Relaxed structures from a DFT study of interstitial C at the (112)[1-10] symmetric tilt grain boundary in θ-CuAl2

They can include metastable forms and reference structures, such as a clean host or a free molecule. Learned potentials proposed many of the starting structures, and made any amorphous part.

A slab (Al92CCu46), relaxed in r2SCAN with the first 26 atoms held:
139
Lattice="8.4873 4.8752 0 0 9.7504 0 0 0 36.73" pbc="T T F"
Al 4.653 9.861 16.33
Cu 5.326 12.283 16.344
Cu 1.134 2.365 16.442
Cu 1.128 7.278 16.404
Cu 5.34 7.372 16.353
Al 7.498 8.501 16.944
Al 7.402 13.268 17.236
Al 3.289 3.054 17.622
Al 3.202 7.982 17.62
Al 0.022 5.878 18.091
Al 8.321 5.877 18.073
Cu 2.542 5.522 18.235
Cu 2.274 10.495 18.33
Al 5.314 6.227 18.544
Cu 5.461 8.673 18.502
Al 5.428 11.358 18.605
Al 1.071 3.484 19.176
Al 1.094 8.432 19.334
Cu 7.394 7.242 19.864
Cu 7.496 12.094 19.878
Cu 3.29 2.313 19.969
Cu 3.291 7.186 19.957
Al 6.75 4.679 20.083
Al 3.899 9.619 20.14
Al 6.899 9.654 20.135
Al 3.986 4.658 20.159
Al 3.195 8.247 6.33
C 3.191 10.098 6.623
Al 3.192 2.258 6.883
Cu 3.192 6.142 7.187
Al 7.467 6.169 7.56
Al 7.393 11.04 7.557
Al 1.32 4.818 7.691
Al 5.053 4.825 7.728
Cu 1.126 7.337 7.809
Cu 5.257 7.344 7.827
Al 1.567 9.88 7.81
Al 4.801 9.885 7.833
Cu 1.048 2.494 8.016
Cu 5.332 12.248 8.026
Al 7.383 8.612 8.568
Al 7.482 13.483 8.563
Al 3.195 7.341 9.411
Al 3.197 2.512 9.554
Al 0.329 6.196 10.02
Al 6.058 6.209 10.044
Cu 1.101 8.616 9.969
Cu 5.28 8.626 9.998
Al 0.31 1.316 10.092
Cu 1.071 3.774 10.058
Cu 5.317 3.78 10.078
Al 6.078 11.079 10.11
Al 3.19 9.858 10.723
Al 3.194 5.011 10.757
Al 7.405 8.577 11.413
Al 7.462 13.451 11.412
Al 1.831 2.5 12.119
Cu 1.049 4.94 12.124
Al 1.831 7.379 12.082
Al 4.544 7.394 12.108
Cu 1.064 9.799 12.114
Al 4.559 12.271 12.144
Cu 5.334 4.955 12.154
Cu 5.315 9.82 12.155
Al 7.448 6.22 12.745
Al 7.426 11.096 12.754
Al 3.194 4.883 13.549
Al 3.188 9.732 13.52
Cu 1.064 1.264 14.186
Al 0.251 3.64 14.173
Al 6.104 3.703 14.23
Cu 1.053 6.145 14.176
Cu 5.325 6.171 14.214
Al 0.269 8.528 14.164
Al 6.084 8.586 14.225
Cu 5.313 11.034 14.235
Al 3.186 2.523 14.851
Al 3.191 7.408 14.856
Al 7.442 5.944 15.545
Al 7.449 10.95 15.563
Al 1.782 4.777 16.075
Al 1.822 9.679 16.087
Al 4.593 4.949 16.246
Al 1.144 1.104 20.707
Al 1.185 5.893 20.694
Al 5.378 7.29 21.397
Al 5.403 12.126 21.387
Cu 7.51 6.038 22.042
Al 2.465 3.542 22.137
Cu 3.276 6.017 22.135
Al 2.487 8.417 22.135
Al 8.302 8.425 22.088
Cu 7.551 10.93 22.091
Al 8.312 13.328 22.069
Cu 3.271 10.903 22.158
Al 5.396 4.734 22.741
Al 5.399 9.608 22.74
Al 1.137 1.23 23.541
Al 1.155 6.108 23.55
Cu 7.526 4.835 24.135
Cu 3.246 4.812 24.215
Al 4.004 7.268 24.249
Al 6.743 7.263 24.15
Cu 3.246 9.691 24.22
Cu 7.528 9.707 24.151
Al 6.744 12.142 24.151
Al 4.005 2.395 24.255
Al 1.147 3.57 24.907
Al 1.149 8.449 24.907
Al 5.361 4.92 25.486
Al 5.361 9.795 25.487
Al 8.352 6.105 26.237
Cu 7.504 8.461 26.22
Al 8.348 10.981 26.243
Cu 7.506 13.34 26.212
Al 2.53 6.094 26.349
Cu 3.231 3.638 26.359
Cu 3.236 8.514 26.358
Al 2.534 10.968 26.354
Al 5.311 7.293 26.992
Al 5.311 12.174 26.991
Al 1.044 3.644 27.781
Al 6.478 5.004 27.847
Al 1.045 8.519 27.778
Al 6.469 9.879 27.849
Cu 7.36 7.355 28.541
Cu 7.36 12.228 28.536
Cu 3.263 2.388 28.594
Al 3.441 4.828 28.607
Cu 3.261 7.264 28.591
Al 3.437 9.702 28.616
Al 1.011 1.219 28.951
Al 1.013 6.095 28.953
Cu 5.369 3.726 29.608
Cu 5.367 8.602 29.613
Al 5.343 6.231 29.931
Al 5.34 11.106 29.94
Al 7.647 4.585 30.185
Al 7.641 9.475 30.19

A slab (Al92CCu46), relaxed in r2SCAN with the first 26 atoms held:
139
Lattice="8.4873 4.8752 0 0 9.7504 0 0 0 36.73" pbc="T T F"
Al 4.653 9.861 16.33
Cu 5.326 12.283 16.344
Cu 1.134 2.365 16.442
Cu 1.128 7.278 16.404
Cu 5.34 7.372 16.353
Al 7.498 8.501 16.944
Al 7.402 13.268 17.236
Al 3.289 3.054 17.622
Al 3.202 7.982 17.62
Al 0.022 5.878 18.091
Al 8.321 5.877 18.073
Cu 2.542 5.522 18.235
Cu 2.274 10.495 18.33
Al 5.314 6.227 18.544
Cu 5.461 8.673 18.502
Al 5.428 11.358 18.605
Al 1.071 3.484 19.176
Al 1.094 8.432 19.334
Cu 7.394 7.242 19.864
Cu 7.496 12.094 19.878
Cu 3.29 2.313 19.969
Cu 3.291 7.186 19.957
Al 6.75 4.679 20.083
Al 3.899 9.619 20.14
Al 6.899 9.654 20.135
Al 3.986 4.658 20.159
Al 3.205 8.314 6.542
Al 3.2 3.48 6.976
Cu 3.199 6.041 7.176
Al 7.555 6.229 7.544
Al 7.323 11.101 7.538
Al 1.128 4.961 7.66
Al 5.258 4.967 7.692
Cu 1.133 7.435 7.792
Cu 5.269 7.441 7.806
Cu 1.137 2.537 7.92
Cu 5.264 12.293 7.932
Al 1.752 9.944 7.956
Al 4.641 9.948 7.977
Al 7.39 8.647 8.603
Al 7.491 13.517 8.595
Al 3.203 7.392 9.348
Al 3.204 2.399 9.47
Cu 1.093 3.788 10.005
Cu 5.312 3.794 10.026
Al 0.334 6.22 10.022
Al 6.064 6.237 10.046
Cu 1.068 8.614 10.01
Cu 5.325 8.625 10.041
Al 0.315 1.347 10.063
Al 6.085 11.107 10.081
Al 3.201 5.056 10.681
Al 3.194 9.831 10.71
Al 7.44 8.577 11.435
Al 7.439 13.452 11.436
Al 1.838 2.513 12.096
Cu 1.074 4.946 12.103
Cu 5.317 4.961 12.13
Al 1.842 7.389 12.089
Al 4.542 7.404 12.114
Cu 1.065 9.821 12.105
Cu 5.322 9.84 12.146
Al 4.558 12.283 12.121
Al 7.44 6.227 12.746
Al 7.44 11.099 12.754
Al 3.196 4.885 13.523
Al 3.191 9.727 13.519
Cu 1.067 1.269 14.182
Al 0.255 3.645 14.15
Al 6.098 3.706 14.211
Cu 1.058 6.145 14.175
Cu 5.324 6.172 14.213
Al 0.272 8.527 14.164
Al 6.086 8.587 14.227
Cu 5.315 11.037 14.23
Al 3.189 2.528 14.85
Al 3.192 7.406 14.862
Al 7.442 5.952 15.542
Al 7.451 10.949 15.561
Al 1.78 4.775 16.07
Al 1.818 9.68 16.084
Al 4.597 4.947 16.241
Al 1.146 1.102 20.707
Al 1.187 5.894 20.693
Al 5.378 7.282 21.389
Al 5.398 12.127 21.386
Cu 7.515 6.038 22.045
Al 2.469 3.541 22.134
Cu 3.282 6.014 22.133
Al 2.493 8.412 22.146
Al 8.305 8.425 22.08
Cu 7.545 10.935 22.09
Al 8.317 13.325 22.072
Cu 3.267 10.895 22.163
Al 5.392 9.604 22.711
Al 5.4 4.738 22.75
Al 1.139 1.217 23.542
Al 1.164 6.116 23.54
Cu 7.525 4.82 24.133
Al 6.73 7.26 24.135
Cu 7.541 9.722 24.136
Al 3.991 2.385 24.248
Cu 3.256 4.821 24.213
Cu 3.229 9.687 24.249
Al 6.739 12.152 24.172
Al 3.998 7.277 24.26
Al 1.171 3.563 24.878
Al 1.163 8.439 24.932
Al 5.356 9.795 25.411
Al 5.384 4.902 25.51
Al 8.361 6.136 26.173
Cu 7.516 8.482 26.167
Cu 3.264 3.629 26.333
Al 8.345 10.961 26.283
Cu 7.548 13.356 26.255
Al 2.567 6.095 26.363
Cu 3.234 8.54 26.447
Al 2.557 10.952 26.442
Al 5.332 7.259 26.918
Al 5.35 12.206 26.953
Al 1.089 3.765 27.68
Al 6.313 9.827 27.769
Al 6.604 5.062 27.898
Al 1.062 8.498 27.862
Al 3.664 4.817 28.529
Cu 7.319 7.498 28.467
Cu 7.374 12.036 28.468
Cu 3.33 2.385 28.555
Cu 3.387 7.242 28.571
Al 0.921 1.491 28.896
Al 1.16 6.073 28.962
Al 3.115 9.662 29.22
Cu 5.323 8.633 29.647
Cu 5.573 3.764 29.68
C 1.191 9.51 29.656
Al 5.296 11.129 29.879
Al 5.471 6.253 29.956
Al 7.638 9.575 30.035
Al 7.932 13.815 30.154

A slab (Al92CCu46), relaxed in r2SCAN with the first 26 atoms held:
139
Lattice="8.4873 4.8752 0 0 9.7504 0 0 0 36.73" pbc="T T F"
Al 4.653 9.861 16.33
Cu 5.326 12.283 16.344
Cu 1.134 2.365 16.442
Cu 1.128 7.278 16.404
Cu 5.34 7.372 16.353
Al 7.498 8.501 16.944
Al 7.402 13.268 17.236
Al 3.289 3.054 17.622
Al 3.202 7.982 17.62
Al 0.022 5.878 18.091
Al 8.321 5.877 18.073
Cu 2.542 5.522 18.235
Cu 2.274 10.495 18.33
Al 5.314 6.227 18.544
Cu 5.461 8.673 18.502
Al 5.428 11.358 18.605
Al 1.071 3.484 19.176
Al 1.094 8.432 19.334
Cu 7.394 7.242 19.864
Cu 7.496 12.094 19.878
Cu 3.29 2.313 19.969
Cu 3.291 7.186 19.957
Al 6.75 4.679 20.083
Al 3.899 9.619 20.14
Al 6.899 9.654 20.135
Al 3.986 4.658 20.159
Al 3.205 8.316 6.543
Al 3.199 3.483 6.977
Cu 3.198 6.044 7.181
Al 7.556 6.232 7.541
Al 7.323 11.103 7.538
Al 1.127 4.963 7.658
Al 5.26 4.97 7.689
Cu 1.133 7.437 7.794
Cu 5.27 7.444 7.805
Cu 1.136 2.54 7.919
Cu 5.264 12.295 7.929
Al 1.75 9.947 7.956
Al 4.641 9.951 7.976
Al 7.39 8.649 8.604
Al 7.49 13.52 8.595
Al 3.203 7.396 9.35
Al 3.204 2.401 9.47
Cu 1.094 3.791 10.004
Cu 5.312 3.796 10.023
Al 0.332 6.223 10.022
Al 6.064 6.238 10.044
Cu 1.067 8.617 10.01
Cu 5.325 8.627 10.04
Al 0.315 1.349 10.063
Al 6.083 11.109 10.079
Al 3.202 5.057 10.682
Al 3.195 9.834 10.71
Al 7.441 8.58 11.435
Al 7.438 13.455 11.435
Al 1.838 2.515 12.096
Cu 1.075 4.949 12.102
Cu 5.318 4.962 12.13
Al 1.843 7.391 12.087
Al 4.543 7.405 12.112
Cu 1.065 9.823 12.106
Cu 5.322 9.841 12.146
Al 4.558 12.285 12.119
Al 7.44 6.23 12.748
Al 7.441 11.099 12.754
Al 3.197 4.883 13.523
Al 3.191 9.729 13.519
Al 0.257 3.647 14.15
Cu 1.067 1.27 14.182
Al 6.097 3.705 14.208
Cu 1.061 6.146 14.175
Cu 5.325 6.173 14.213
Al 0.271 8.527 14.164
Al 6.089 8.587 14.227
Cu 5.314 11.037 14.229
Al 3.189 2.528 14.852
Al 3.193 7.406 14.863
Al 7.442 5.948 15.544
Al 7.452 10.953 15.558
Al 1.779 4.775 16.072
Al 1.814 9.68 16.084
Al 4.596 4.947 16.239
Al 1.143 1.107 20.71
Al 1.175 5.894 20.693
Al 5.378 7.297 21.396
Al 5.402 12.121 21.387
Al 2.46 3.535 22.116
Cu 3.265 6.022 22.115
Cu 7.509 6.036 22.052
Al 2.489 8.421 22.131
Al 8.293 8.42 22.107
Cu 3.275 10.896 22.143
Cu 7.547 10.919 22.116
Al 8.308 13.324 22.073
Al 5.399 4.736 22.718
Al 5.41 9.606 22.796
Al 1.149 1.213 23.535
Al 1.145 6.105 23.555
Cu 7.53 4.837 24.146
Al 4.041 2.392 24.203
Cu 3.238 4.819 24.171
Al 4.027 7.272 24.207
Al 6.767 7.253 24.214
Cu 3.294 9.693 24.21
Cu 7.524 9.67 24.193
Al 6.751 12.132 24.175
Al 1.135 3.549 24.889
Al 1.17 8.474 24.897
Al 5.351 4.935 25.438
Al 5.418 9.763 25.644
Al 2.45 6.11 26.241
Cu 7.545 13.335 26.219
Cu 3.264 3.637 26.269
Al 8.366 6.06 26.286
Cu 3.271 8.505 26.328
Al 2.581 10.972 26.282
Al 8.212 10.954 26.257
Cu 7.502 8.464 26.354
Al 5.349 7.297 27.047
Al 5.398 12.129 26.957
Al 1.15 3.545 27.697
Al 6.364 4.921 27.805
Al 1.056 8.671 27.816
Cu 3.363 2.39 28.499
Al 3.441 4.807 28.463
Cu 7.445 7.086 28.514
Cu 3.255 7.252 28.5
Al 3.477 9.676 28.542
Al 7.246 9.677 28.534
Cu 7.405 12.316 28.623
Al 1.062 6.126 28.723
Al 1.294 1.283 29.211
Cu 5.298 3.739 29.657
Cu 5.359 8.603 29.651
Al 5.346 11.114 29.73
Al 5.08 6.211 29.914
Al 7.461 4.657 30.221
C 8.349 6.359 30.451
Al 7.126 7.715 30.978
